Relaxed structures: Fm-3m NbN(100) on C2/m As2Te3(001)

12 cells of NbN(100) on 4 of As2Te3(001), with [011] along [130]; the film is strained by +3.8% and −2.4% in the plane and +0.1% along its normal. The learned potential PET-MAD placed the film on the substrate, for up to three pairs of terminations. DFT then relaxed up to 6 Å on each side of the interface, with the rest of the substrate held and the rest of the film rigid, and the same atoms of each slab alone.

The strained slab of Fm-3m NbN(100) alone (72 N and 72 Nb atoms), relaxed in r2SCAN+rVV10:
144
Lattice="-6.0325 7.3267 0 -10.0541 -7.3267 0 0 0 25.6" pbc="T T F"
N -7.453 -2.623 7.039
N -2.426 1.04 7.039
N -9.949 -4.464 7.081
N -4.922 -0.801 7.081
N -11.619 2.206 7.141
N -6.591 5.869 7.141
N -9.526 -0.196 7.184
N -14.088 0.39 7.22
N -4.498 3.467 7.183
N -9.061 4.053 7.222
N -12.05 -2.085 7.263
N -7.022 1.578 7.263
Nb -7.752 -4.773 7.44
Nb -2.724 -1.11 7.44
Nb -10.332 -6.612 7.468
Nb -12.104 -4.182 7.474
Nb -5.305 -2.948 7.468
Nb -9.576 -2.326 7.461
Nb -14.521 -1.738 7.485
Nb -7.076 -0.518 7.474
Nb -11.794 -0.003 7.519
Nb -4.549 1.336 7.461
Nb -9.496 1.925 7.485
Nb -6.765 3.66 7.519
Nb -10.126 -4.499 9.392
Nb -7.666 -2.634 9.369
Nb -5.099 -0.836 9.392
Nb -9.779 -0.247 9.441
Nb -2.638 1.029 9.369
Nb -11.451 2.284 9.438
Nb -4.751 3.416 9.441
Nb -6.424 5.947 9.437
N -7.816 -4.802 9.512
N -12.405 -4.149 9.547
Nb -12.056 -1.96 9.481
N -2.789 -1.139 9.512
N -7.378 -0.486 9.547
Nb -14.258 0.378 9.478
Nb -7.028 1.703 9.481
Nb -9.231 4.041 9.479
N -10.47 -6.59 9.591
N -5.444 -2.927 9.591
N -9.86 -2.387 9.6
N -14.274 -1.81 9.592
N -12 0.207 9.614
N -4.831 1.276 9.6
N -9.246 1.854 9.592
N -6.973 3.87 9.613
N -10.02 -4.487 11.648
N -7.506 -2.666 11.627
N -4.992 -0.824 11.648
N -2.479 0.997 11.627
N -12.001 -2.075 11.691
N -9.531 -0.224 11.673
N -14.067 0.403 11.684
N -6.974 1.589 11.691
N -11.51 2.216 11.664
N -4.504 3.44 11.673
N -9.04 4.066 11.684
N -6.483 5.879 11.664
Nb -10.277 -6.628 11.832
Nb -12.248 -4.207 11.847
Nb -5.25 -2.964 11.832
Nb -14.233 -1.763 11.848
Nb -7.221 -0.544 11.847
Nb -11.778 0.075 11.844
Nb -9.207 1.9 11.848
Nb -6.75 3.738 11.844
Nb -7.697 -4.8 11.85
Nb -9.688 -2.372 11.878
Nb -2.67 -1.137 11.85
Nb -4.661 1.291 11.878
N -10.672 -6.551 13.92
N -8.158 -4.72 13.92
Nb -10.421 -4.415 13.92
N -12.683 -4.109 13.92
N -5.645 -2.888 13.92
Nb -7.907 -2.583 13.92
N -10.169 -2.277 13.92
Nb -12.431 -1.972 13.92
N -14.694 -1.667 13.92
N -3.131 -1.056 13.92
Nb -5.393 -0.751 13.92
N -7.656 -0.446 13.92
Nb -9.918 -0.141 13.92
N -12.18 0.165 13.92
Nb -14.442 0.47 13.92
Nb -2.88 1.081 13.92
N -5.142 1.386 13.92
Nb -7.404 1.691 13.92
N -9.666 1.996 13.92
Nb -11.929 2.302 13.92
Nb -4.891 3.523 13.92
N -7.153 3.828 13.92
Nb -9.415 4.133 13.92
Nb -6.902 5.965 13.92
N -10.408 -4.416 16.08
N -7.895 -2.585 16.08
N -12.419 -1.974 16.08
N -5.381 -0.753 16.08
N -9.906 -0.143 16.08
N -14.43 0.468 16.08
N -2.868 1.079 16.08
N -7.392 1.689 16.08
N -11.917 2.3 16.08
N -4.879 3.521 16.08
N -9.403 4.131 16.08
N -6.889 5.963 16.08
Nb -10.658 -6.552 16.267
Nb -8.145 -4.72 16.267
Nb -12.669 -4.11 16.267
Nb -5.631 -2.889 16.267
Nb -10.155 -2.278 16.267
Nb -14.68 -1.667 16.267
Nb -3.118 -1.057 16.267
Nb -7.642 -0.446 16.267
Nb -12.166 0.164 16.267
Nb -5.128 1.385 16.267
Nb -9.653 1.996 16.267
Nb -7.139 3.827 16.267
Nb -10.411 -4.41 18.183
Nb -7.898 -2.579 18.183
Nb -12.422 -1.968 18.183
Nb -5.384 -0.747 18.183
Nb -9.908 -0.137 18.183
Nb -14.433 0.474 18.183
Nb -2.87 1.084 18.183
Nb -7.395 1.695 18.183
Nb -11.919 2.306 18.183
Nb -4.881 3.527 18.183
Nb -9.406 4.137 18.183
Nb -6.892 5.969 18.183
N -10.662 -6.548 18.461
N -8.148 -4.716 18.461
N -12.672 -4.106 18.461
N -5.635 -2.885 18.461
N -10.159 -2.274 18.461
N -14.683 -1.663 18.461
N -3.121 -1.053 18.461
N -7.646 -0.442 18.461
N -12.17 0.168 18.461
N -5.132 1.389 18.461
N -9.656 2 18.461
N -7.143 3.832 18.461
